Relaxed point defects in Nd2Ir2O7 (Fd-3m)

Each is one defect in a periodic cell, named by the atoms that it adds and removes. Nearby atoms may have rearranged, and its site needn't be the most stable one. Unless it was free, the lattice is the bulk crystal's, which may come from another functional.

One O vacancy (Ir16Nd16O55, net moment 13.8 μB), relaxed in r2SCAN:
87
Lattice="0 10.3946 0 -10.3946 0 0 0 0 10.3946" pbc="T T T"
Nd -2.602 2.596 0.003
Ir -5.205 5.176 0.014
Nd -7.792 7.816 0.016
Ir -7.764 2.468 0.13
O -1.301 9.082 0.837
O -6.453 3.798 0.919
O -3.94 1.299 1.299
O -0.875 1.299 1.299
O -9.096 3.399 1.313
O -3.871 4.365 1.295
O -9.092 6.497 1.299
O -6.055 6.497 1.299
O -1.744 6.497 1.299
O -3.871 8.628 1.304
O -9.096 9.594 1.286
O -6.453 9.195 1.68
O -1.301 3.911 1.762
Ir -7.764 0.13 2.468
Nd -2.602 0.003 2.596
Ir -0.018 2.605 2.605
Nd -7.792 5.178 2.583
Ir -2.594 5.219 2.6
Nd -10.37 7.804 2.613
Ir -5.205 7.818 2.584
Nd -5.119 2.657 2.657
O -9.096 1.313 3.399
O -3.925 6.503 3.442
O -6.453 0.919 3.798
O -1.301 1.762 3.911
O -9.556 3.899 3.899
O -6.499 3.916 3.916
O -3.448 3.919 3.919
O -1.301 6.06 3.905
O -6.513 6.973 3.88
O -8.623 9.094 3.899
O -4.351 9.106 3.888
O -1.299 9.102 3.891
O -9.087 6.487 4.342
O -3.871 1.295 4.365
Ir -5.205 0.014 5.176
Nd -7.792 2.583 5.178
Ir -2.594 2.6 5.219
Nd -5.217 5.215 5.215
Ir 0 5.2 5.2
Ir -7.8 7.811 5.182
Nd -2.605 7.804 5.19
Nd -10.37 10.38 5.189
O -6.513 9.113 6.02
O -1.301 3.905 6.06
O -9.092 1.299 6.497
O -6.055 1.299 6.497
O -1.744 1.299 6.497
O -3.925 3.442 6.503
O -9.087 4.342 6.487
O -6.974 6.497 6.497
O -3.889 6.497 6.497
O -0.837 6.497 6.497
O -9.087 8.651 6.506
O -3.925 9.551 6.49
O -1.301 9.088 6.933
O -6.513 3.88 6.973
Nd -7.792 0.016 7.816
Nd -10.37 2.613 7.804
Ir -5.205 2.584 7.818
Ir -7.8 5.182 7.811
Nd -2.605 5.19 7.804
Nd -5.217 7.778 7.778
Ir 0 7.794 7.794
Ir -2.594 10.393 7.774
O -3.871 1.304 8.628
O -9.087 6.506 8.651
O -1.301 0.837 9.082
O -8.623 3.899 9.094
O -4.351 3.888 9.106
O -1.299 3.891 9.102
O -6.513 6.02 9.113
O -1.301 6.933 9.088
O -9.556 9.095 9.095
O -6.499 9.077 9.077
O -3.448 9.074 9.074
O -6.453 1.68 9.195
O -9.096 1.286 9.594
O -3.925 6.49 9.551
Nd -5.119 10.337 10.337
Nd -10.37 5.189 10.38
Ir -2.594 7.774 10.393
Ir -0.018 10.389 10.389
